Relaxed structures from a DFT study of these cases:
- tricarbonyl(trimethylenemethane)ruthenium adsorbed on amorphous Si2N2O with 1.7 NH2, 3.4 OH and 3.4 NH per nm²
- the reaction O-H* + Ru(tmm)(CO)3 → O-Ru(CO)3(tmm·H)* (Ru(tmm)(CO)3 = tricarbonyl(trimethylenemethane)ruthenium) on amorphous Si2N2O with 1.7 NH2, 3.4 OH and 3.4 NH per nm²
- the reaction N-H* + Ru(tmm)(CO)3 → N-Ru(CO)3(tmm·H)* (Ru(tmm)(CO)3 = tricarbonyl(trimethylenemethane)ruthenium) on amorphous Si2N2O with 1.7 NH2, 3.4 OH and 3.4 NH per nm²
- the reaction Ru(tmm)(CO)3 → Ru(tmm)(CO)2* + CO (Ru(tmm)(CO)3 = tricarbonyl(trimethylenemethane)ruthenium) on amorphous Si2N2O with 1.7 NH2, 3.4 OH and 3.4 NH per nm²
- the reaction Ru(tmm)(CO)3 → RuC7H6O3* (in which the surface's Si-N bond parts; Ru(tmm)(CO)3 = tricarbonyl(trimethylenemethane)ruthenium) on amorphous Si2N2O with 1.7 NH2, 3.4 OH and 3.4 NH per nm²

They can include metastable forms and reference structures, such as a clean host or a free molecule. Learned potentials proposed many of the starting structures, and made any amorphous part.

A slab (H24N38O18Si35), relaxed in r2SCAN+rVV10 with the first 43 atoms held:
115
Lattice="10.922 0 0 0.0679 10.7905 0 0 0 32.5" pbc="T T F"
H 0.708 9.594 6
H 10.115 7.177 6.79
N 0.896 10.101 6.853
H 7.609 5.787 6.981
H 4.85 7.588 7.139
H 3.106 3.447 7.18
H 0.412 4.178 7.151
H 6.426 8.573 7.28
H 3.903 5.499 7.486
H 7.761 3.693 7.649
O 9.733 1.228 7.785
H 4.053 0.94 7.923
N 7.094 8.241 7.956
Si 10.594 10.637 7.956
N 2.712 3.195 8.079
Si 4.576 6.609 8.206
Si 7.427 6.565 8.23
Si 10.137 7.73 8.165
N 9.49 9.339 8.226
N 7.232 0.273 8.261
Si 1.631 9.395 8.302
H 3.095 9.39 8.338
N 7.762 3.069 8.437
Si 1.142 3.917 8.402
H 6.286 0.528 8.525
Si 8.35 1.501 8.583
N 0.922 7.84 8.628
Si 3.59 1.934 8.909
Si 7.85 9.495 8.861
N 6.018 6.035 9.082
N 8.939 6.819 9.06
N 0.775 10.541 9.269
N 3.588 7.161 9.469
O 0.424 2.97 9.571
N 1.164 5.246 9.554
Si 1.85 6.815 9.665
O 4.874 2.335 9.835
O 2.588 1.441 10.069
Si 8.107 3.356 10.133
N 8.503 1.684 10.305
N 9.365 4.446 10.44
Si 9.002 6.091 10.548
Si 0.161 4.258 10.594
Si 1.458 0.44 10.608
N 7.652 9.656 10.614
Si 6.161 5.466 10.729
N 6.686 3.828 10.954
Si 3.834 7.177 11.188
Si 7.765 0.535 11.253
Si 5.567 2.564 11.289
O 10.337 6.606 11.29
N 2.103 7.256 11.347
O 2.45 10.035 11.27
N 7.522 6.309 11.387
O 4.795 5.89 11.498
N 0.431 1.041 11.885
N 6.264 1.105 11.963
O 4.39 8.375 12.141
Si 1.806 8.781 12.067
N 0.134 9.107 12.07
O 4.6 3.359 12.303
N 0.42 4.018 12.322
Si 7.957 9.212 12.328
Si 10.423 7.64 12.55
N 8.798 10.73 12.534
Si 10.465 10.613 12.678
Si 0.832 2.416 12.867
Si 7.998 6.415 13.03
N 8.824 7.914 12.972
N 2.451 2.229 13.329
N 6.637 9.342 13.434
Si 5.926 0.188 13.456
Si 3.679 3.374 13.603
Si 10.745 5.072 13.707
N 0.363 6.741 13.701
N 2.309 8.681 13.719
Si 3.986 8.98 13.66
N 8.981 5.154 13.753
N 4.312 10.689 13.76
O 3.174 4.822 14.103
O 10.903 2.146 14.264
N 6.871 6.454 14.291
O 10.723 10.467 14.305
Si 3.243 1.13 14.419
O 6.612 1.04 14.682
Si 6.445 8.102 14.718
Si 1.373 7.674 14.775
N 4.36 2.428 14.891
O 6.731 3.766 14.936
Si 7.715 5.062 14.986
N 4.772 8.211 14.95
Si 0.329 0.874 15.229
N 0.603 4.574 15.154
Si 6.008 2.373 15.395
H 4.243 7.467 15.399
N 2.013 0.675 15.52
H 0.329 3.684 15.54
Si 2.244 5.013 15.463
H 10.779 9.092 15.516
N 2.348 6.68 15.782
O 0.494 8.473 15.898
O 7.338 8.519 16.025
H 2.279 10.742 16.203
H 3.336 3.373 16.432
H 7.75 7.777 16.48
N 8.307 5.282 16.565
H 9.543 0.878 16.655
O 10.501 0.966 16.659
O 2.819 4.146 16.711
H 9.277 5.553 16.658
H 2.207 6.919 16.757
N 6.303 2.177 17.064
H 8.062 4.605 17.274
H 6.24 1.24 17.437
H 5.921 2.837 17.726

A slab (C7H30N38O21RuSi35), relaxed in r2SCAN+rVV10 with the first 43 atoms held:
132
Lattice="10.922 0 0 0.0679 10.7905 0 0 0 32.5" pbc="T T F"
H 0.708 9.594 6
H 10.115 7.177 6.79
N 0.896 10.101 6.853
H 7.608 5.787 6.981
H 4.85 7.588 7.139
H 3.106 3.447 7.18
H 0.412 4.178 7.15
H 6.426 8.573 7.28
H 3.903 5.499 7.486
H 7.761 3.693 7.649
O 9.733 1.228 7.785
H 4.053 0.94 7.923
N 7.094 8.241 7.956
Si 10.594 10.637 7.956
N 2.712 3.195 8.079
Si 4.576 6.609 8.206
Si 7.427 6.565 8.23
Si 10.137 7.73 8.165
N 9.49 9.339 8.226
N 7.232 0.273 8.261
Si 1.631 9.395 8.302
H 3.095 9.39 8.338
N 7.762 3.068 8.437
Si 1.142 3.917 8.402
H 6.286 0.528 8.525
Si 8.35 1.5 8.583
N 0.922 7.84 8.628
Si 3.59 1.934 8.909
Si 7.85 9.495 8.861
N 6.018 6.035 9.082
N 8.939 6.819 9.06
N 0.775 10.541 9.269
N 3.588 7.161 9.469
O 0.424 2.97 9.571
N 1.164 5.246 9.554
Si 1.85 6.815 9.665
O 4.874 2.335 9.835
O 2.588 1.441 10.069
Si 8.107 3.356 10.133
N 8.503 1.684 10.305
N 9.365 4.446 10.44
Si 9.002 6.091 10.548
Si 0.161 4.258 10.594
Si 1.458 0.443 10.607
N 7.644 9.663 10.615
Si 6.159 5.464 10.724
N 6.685 3.829 10.954
Si 3.836 7.181 11.189
Si 7.759 0.543 11.257
Si 5.566 2.566 11.293
O 10.334 6.593 11.3
N 2.105 7.252 11.348
O 2.449 10.037 11.269
N 7.52 6.308 11.373
O 4.795 5.892 11.496
N 0.433 1.047 11.884
N 6.271 1.121 11.981
N 0.125 9.099 12.022
O 4.391 8.38 12.143
Si 1.799 8.779 12.056
O 4.595 3.36 12.305
N 0.399 4.009 12.334
Si 7.945 9.224 12.332
Si 10.408 7.648 12.543
N 8.799 10.736 12.535
Si 10.466 10.603 12.642
Si 0.823 2.41 12.895
Si 7.974 6.417 13.015
N 8.807 7.916 12.966
N 2.445 2.236 13.351
N 6.635 9.37 13.444
Si 5.939 0.226 13.495
Si 3.681 3.378 13.61
Si 10.725 5.087 13.702
N 0.35 6.757 13.7
N 2.303 8.692 13.71
Si 3.983 9.002 13.655
N 8.962 5.178 13.774
N 4.319 10.709 13.77
O 3.168 4.831 14.089
N 6.799 6.442 14.229
O 10.915 2.101 14.309
O 10.765 10.408 14.25
Si 3.252 1.144 14.437
O 6.607 1.087 14.724
Si 6.43 8.104 14.697
Si 1.374 7.679 14.766
N 4.362 2.449 14.908
Si 7.691 5.125 15.003
N 4.761 8.235 14.955
O 6.843 3.744 15.094
N 0.583 4.583 15.14
Si 0.349 0.785 15.217
Si 2.223 5.013 15.438
H 4.235 7.474 15.38
N 2.031 0.648 15.538
Si 5.989 2.396 15.52
H 0.324 3.683 15.511
H 10.744 9.032 15.56
N 2.349 6.677 15.768
O 0.51 8.46 15.92
O 7.37 8.447 15.983
H 2.308 10.675 16.172
H 3.402 3.433 16.4
H 7.756 7.649 16.386
H 9.568 0.333 16.515
N 8.25 5.642 16.543
O 10.463 0.674 16.623
H 9.256 5.733 16.627
O 2.763 4.115 16.677
H 2.183 6.907 16.741
N 5.951 2.302 17.207
O 9.846 3.286 17.415
H 7.889 5.16 17.355
H 5.172 1.713 17.488
C 8.863 2.853 17.798
H 4.667 4.494 18.288
O 7.693 10.008 18.35
C 7.509 0.345 18.452
Ru 7.367 2.215 18.805
H 3.817 3.05 18.845
C 4.455 3.874 19.154
H 6.751 5.17 19.241
C 6.835 4.244 19.799
C 5.692 3.426 19.854
H 3.888 4.476 19.873
H 4.89 1.488 20.279
C 8.559 2.018 20.255
C 5.757 2.125 20.41
H 7.552 4.266 20.609
O 9.288 1.851 21.122
H 6.318 1.939 21.317

A slab (H24N38O18Si35), relaxed in r2SCAN+rVV10 with the first 43 atoms held:
115
Lattice="10.922 0 0 0.0679 10.7905 0 0 0 32.5" pbc="T T F"
H 0.708 9.594 6
H 10.115 7.177 6.79
N 0.896 10.101 6.853
H 7.608 5.787 6.981
H 4.85 7.588 7.139
H 3.106 3.447 7.18
H 0.412 4.178 7.15
H 6.426 8.573 7.28
H 3.903 5.499 7.486
H 7.761 3.693 7.649
O 9.733 1.228 7.785
H 4.053 0.94 7.923
N 7.094 8.241 7.956
Si 10.594 10.637 7.956
N 2.712 3.195 8.079
Si 4.576 6.609 8.206
Si 7.427 6.565 8.23
Si 10.137 7.73 8.165
N 9.49 9.339 8.226
N 7.232 0.273 8.261
Si 1.631 9.395 8.302
H 3.095 9.39 8.338
N 7.762 3.068 8.436
Si 1.142 3.917 8.402
H 6.286 0.528 8.525
Si 8.35 1.5 8.583
N 0.922 7.84 8.628
Si 3.59 1.934 8.909
Si 7.85 9.495 8.861
N 6.018 6.035 9.082
N 8.939 6.819 9.06
N 0.775 10.541 9.269
N 3.588 7.161 9.469
O 0.424 2.97 9.571
N 1.164 5.246 9.554
Si 1.85 6.815 9.665
O 4.874 2.335 9.835
O 2.588 1.441 10.069
Si 8.107 3.356 10.133
N 8.503 1.684 10.304
N 9.365 4.446 10.44
Si 9.002 6.091 10.548
Si 0.161 4.258 10.594
Si 1.459 0.439 10.608
N 7.655 9.655 10.609
Si 6.165 5.468 10.731
N 6.687 3.829 10.954
Si 3.833 7.174 11.189
Si 7.765 0.535 11.253
Si 5.567 2.565 11.289
O 10.336 6.615 11.284
N 2.102 7.257 11.347
O 2.452 10.035 11.271
N 7.525 6.313 11.396
O 4.796 5.889 11.499
N 0.432 1.038 11.887
N 6.263 1.104 11.961
O 4.387 8.367 12.147
Si 1.813 8.781 12.072
N 0.142 9.11 12.091
O 4.594 3.359 12.297
N 0.425 4.019 12.317
Si 7.958 9.205 12.318
N 8.796 10.725 12.533
Si 10.432 7.636 12.552
Si 10.463 10.616 12.684
Si 0.834 2.419 12.861
Si 8.011 6.417 13.041
N 8.835 7.919 12.984
N 2.451 2.226 13.326
Si 5.924 0.174 13.446
N 6.629 9.326 13.408
Si 3.681 3.369 13.602
Si 10.747 5.064 13.71
N 0.373 6.729 13.694
N 2.313 8.674 13.724
Si 3.99 8.97 13.667
N 8.987 5.151 13.752
N 4.31 10.679 13.757
O 3.183 4.817 14.11
O 10.894 2.159 14.251
N 6.905 6.469 14.323
O 10.702 10.49 14.323
Si 3.243 1.124 14.413
O 6.613 1.01 14.681
Si 6.446 8.11 14.726
O 6.73 3.736 14.806
Si 1.376 7.66 14.773
N 4.364 2.414 14.882
Si 7.707 5.031 14.98
N 4.777 8.208 14.964
N 0.616 4.563 15.147
Si 0.326 0.905 15.231
Si 6.022 2.372 15.352
H 4.254 7.459 15.411
H 10.879 9.18 15.418
N 2.008 0.68 15.515
Si 2.249 5.004 15.469
H 0.304 3.715 15.59
N 2.345 6.673 15.788
O 0.47 8.482 15.859
H 8.207 8.46 16.061
O 7.255 8.585 16.066
H 2.272 10.757 16.209
H 3.342 3.369 16.448
N 8.204 5.06 16.59
H 9.544 1.011 16.659
O 10.506 1.016 16.664
O 2.822 4.143 16.72
H 2.219 6.917 16.764
H 8.974 5.63 16.9
N 6.365 2.254 17.023
H 8.099 4.225 17.146
H 6.27 1.345 17.451
H 6.009 2.965 17.646

A slab (C6H30N38O20RuSi35), relaxed in r2SCAN+rVV10 with the first 43 atoms held:
130
Lattice="10.922 0 0 0.0679 10.7905 0 0 0 32.5" pbc="T T F"
H 0.708 9.594 6
H 10.115 7.177 6.79
N 0.896 10.101 6.853
H 7.608 5.787 6.981
H 4.85 7.588 7.139
H 3.106 3.447 7.18
H 0.412 4.178 7.15
H 6.426 8.573 7.28
H 3.903 5.499 7.486
H 7.761 3.693 7.649
O 9.733 1.228 7.785
H 4.053 0.94 7.923
N 7.094 8.241 7.956
Si 10.594 10.637 7.956
N 2.712 3.195 8.079
Si 4.576 6.609 8.206
Si 7.427 6.565 8.23
Si 10.137 7.73 8.165
N 9.49 9.339 8.226
N 7.232 0.273 8.261
Si 1.631 9.395 8.302
H 3.095 9.39 8.338
N 7.762 3.068 8.436
Si 1.142 3.917 8.402
H 6.286 0.528 8.525
Si 8.35 1.5 8.583
N 0.922 7.84 8.628
Si 3.59 1.934 8.909
Si 7.85 9.495 8.861
N 6.018 6.035 9.082
N 8.939 6.819 9.06
N 0.775 10.541 9.269
N 3.588 7.161 9.469
O 0.424 2.97 9.571
N 1.164 5.246 9.554
Si 1.85 6.815 9.665
O 4.874 2.335 9.835
O 2.588 1.441 10.069
Si 8.107 3.356 10.133
N 8.503 1.684 10.304
N 9.365 4.446 10.44
Si 9.002 6.091 10.548
Si 0.161 4.258 10.594
Si 1.456 0.441 10.609
N 7.654 9.658 10.613
Si 6.163 5.469 10.73
N 6.687 3.83 10.955
Si 3.832 7.179 11.189
Si 7.763 0.54 11.26
Si 5.563 2.568 11.292
O 10.334 6.621 11.283
N 2.101 7.263 11.346
O 2.449 10.038 11.275
N 7.524 6.317 11.391
O 4.799 5.898 11.501
N 0.423 1.037 11.884
N 6.265 1.11 11.978
Si 1.809 8.785 12.076
N 0.138 9.114 12.104
O 4.384 8.372 12.152
O 4.584 3.371 12.285
N 0.433 4.02 12.311
Si 7.961 9.208 12.319
N 8.792 10.727 12.54
Si 10.433 7.637 12.556
Si 10.46 10.622 12.698
Si 0.831 2.417 12.856
Si 8.021 6.412 13.028
N 8.834 7.919 12.989
N 2.448 2.222 13.305
N 6.634 9.323 13.419
Si 5.921 0.179 13.467
Si 3.669 3.372 13.591
N 9.001 5.144 13.723
Si 10.762 5.06 13.699
N 0.378 6.724 13.689
N 2.308 8.676 13.729
Si 3.98 8.977 13.67
N 4.307 10.68 13.761
O 3.172 4.82 14.105
O 10.877 2.169 14.239
N 6.911 6.444 14.308
O 10.694 10.506 14.338
Si 3.235 1.129 14.414
O 6.594 1.003 14.72
O 6.704 3.732 14.732
Si 6.431 8.072 14.679
Si 1.367 7.663 14.777
N 4.353 2.419 14.866
Si 7.726 4.982 14.934
N 4.78 8.196 14.955
Si 0.316 0.93 15.244
N 0.615 4.566 15.151
Si 6.001 2.389 15.35
H 4.243 7.48 15.441
H 10.886 9.203 15.406
N 1.994 0.717 15.507
Si 2.251 5.01 15.471
H 0.315 3.704 15.576
N 2.34 6.681 15.793
O 0.433 8.471 15.845
H 8.246 8.306 16.019
O 7.304 8.509 16.034
H 2.231 0.157 16.317
H 3.299 3.353 16.483
N 8.294 4.955 16.522
O 10.569 1.066 16.699
O 2.833 4.167 16.729
H 9.216 5.31 16.729
H 2.201 6.921 16.769
H 9.627 0.985 16.872
N 6.333 2.394 17.022
H 8.057 4.156 17.096
O 4.127 10.615 17.429
H 6.298 1.513 17.514
H 5.904 3.111 17.591
C 5.079 9.985 17.622
H 5.841 6.245 17.667
Ru 6.563 8.959 18.115
H 8.146 6.617 18.443
C 5.502 6.991 18.381
C 7.753 10.369 18.435
H 4.433 7.06 18.54
O 8.418 0.436 18.692
C 7.776 7.363 19.136
C 6.383 7.378 19.434
H 8.472 7.739 19.875
C 5.954 8.561 20.143
H 4.895 8.696 20.327
H 6.61 8.972 20.901

A slab (H24N38O18Si35), relaxed in r2SCAN+rVV10 with the first 43 atoms held:
115
Lattice="10.922 0 0 0.0679 10.7905 0 0 0 32.5" pbc="T T F"
H 0.708 9.594 6
H 10.115 7.177 6.79
N 0.896 10.101 6.853
H 7.608 5.787 6.981
H 4.85 7.588 7.139
H 3.106 3.447 7.18
H 0.412 4.178 7.15
H 6.426 8.573 7.28
H 3.903 5.499 7.486
H 7.761 3.693 7.649
O 9.733 1.228 7.785
H 4.053 0.94 7.923
N 7.094 8.241 7.956
Si 10.594 10.637 7.956
N 2.712 3.195 8.079
Si 4.576 6.609 8.206
Si 7.427 6.565 8.23
Si 10.137 7.73 8.165
N 9.49 9.339 8.226
N 7.232 0.273 8.261
Si 1.631 9.395 8.302
H 3.095 9.39 8.338
N 7.762 3.068 8.436
Si 1.142 3.917 8.402
H 6.286 0.528 8.525
Si 8.35 1.5 8.583
N 0.922 7.84 8.628
Si 3.59 1.934 8.909
Si 7.85 9.495 8.861
N 6.018 6.035 9.082
N 8.939 6.819 9.06
N 0.775 10.541 9.269
N 3.588 7.161 9.469
O 0.424 2.97 9.571
N 1.164 5.246 9.554
Si 1.85 6.815 9.665
O 4.874 2.335 9.835
O 2.588 1.441 10.069
Si 8.107 3.356 10.133
N 8.503 1.684 10.304
N 9.365 4.446 10.44
Si 9.002 6.091 10.548
Si 0.161 4.258 10.594
Si 1.458 0.44 10.608
N 7.653 9.658 10.609
Si 6.163 5.465 10.73
N 6.686 3.828 10.954
Si 3.832 7.17 11.187
Si 7.765 0.537 11.253
Si 5.566 2.566 11.29
O 10.336 6.606 11.293
N 2.101 7.254 11.347
O 2.45 10.033 11.268
N 7.525 6.306 11.394
O 4.793 5.884 11.496
N 0.432 1.04 11.887
N 6.265 1.108 11.963
O 4.39 8.366 12.139
Si 1.805 8.779 12.065
N 0.134 9.107 12.071
O 4.598 3.353 12.309
N 0.421 4.02 12.322
Si 7.958 9.209 12.316
N 8.796 10.728 12.534
Si 10.425 7.639 12.553
Si 10.464 10.612 12.679
Si 0.83 2.418 12.869
Si 8.005 6.415 13.038
N 8.825 7.917 12.974
N 2.447 2.228 13.331
Si 5.916 0.179 13.442
N 6.627 9.335 13.405
Si 3.68 3.364 13.613
Si 10.754 5.073 13.716
N 0.367 6.743 13.703
N 2.309 8.678 13.716
Si 3.984 8.973 13.654
N 4.304 10.68 13.743
N 8.993 5.162 13.772
O 3.196 4.814 14.121
O 10.897 2.145 14.262
N 6.868 6.448 14.293
O 10.71 10.466 14.309
Si 3.237 1.117 14.41
O 6.588 0.998 14.703
Si 6.444 8.093 14.693
O 6.78 3.709 14.81
Si 1.379 7.671 14.777
N 4.359 2.403 14.892
N 4.775 8.211 14.949
Si 7.711 5.037 14.975
N 0.626 4.567 15.148
Si 0.33 0.874 15.224
Si 6.008 2.384 15.368
H 4.245 7.462 15.393
N 2.01 0.65 15.508
Si 2.258 5.01 15.475
H 10.78 9.078 15.528
H 0.309 3.723 15.598
N 2.362 6.681 15.779
O 0.516 8.481 15.905
O 7.382 8.48 15.981
H 7.406 9.419 16.185
H 2.266 10.683 16.157
H 3.413 3.438 16.514
H 9.547 1.01 16.635
N 8.269 5.092 16.577
O 10.507 0.975 16.659
O 2.811 4.161 16.741
H 8.985 5.78 16.773
H 2.22 6.92 16.755
N 6.216 2.411 17.056
H 7.573 5.114 17.31
H 7.073 2.778 17.442
H 5.819 1.706 17.655
